Relaxed crystal structures

SrMnF5 (C2/c), relaxed in r2SCAN+U:
{"group": "C2/c", "cell": {"a": 9.361, "b": 6.555, "c": 8.163, "beta": 115.99}, "sites": [["Sr", "4e", 0, 0.4528, 0.25], ["Mn", "4a", 0, 0, 0], ["F", "4e", 0, 0.075, 0.25], ["F", "8f", 0.008, 0.2889, 0.9729], ["F", "8f", 0.2166, 0.0124, 0.6103]]}

TlMnF6 (P-1), relaxed in r2SCAN+U:
{"group": "P-1", "cell": {"a": 5.066, "b": 5.15, "c": 5.579, "alpha": 65.61, "beta": 63.41, "gamma": 62.55}, "sites": [["Tl", "1a", 0, 0, 0], ["Mn", "1h", 0.5, 0.5, 0.5], ["F", "2i", 0.1334, 0.4138, 0.7327], ["F", "2i", 0.2565, 0.8905, 0.2524], ["F", "2i", 0.4257, 0.7273, 0.7242]]}

Li2Mn3F8 (R-3m), relaxed in r2SCAN+U:
{"group": "R-3m", "cell": {"a": 6.41, "c": 13.517}, "sites": [["Mn", "9e", 0.5, 0, 0], ["Li", "6c", 0, 0, 0.1095], ["F", "6c", 0, 0, 0.2498], ["F", "18h", 0.1668, 0.8332, 0.0752]]}
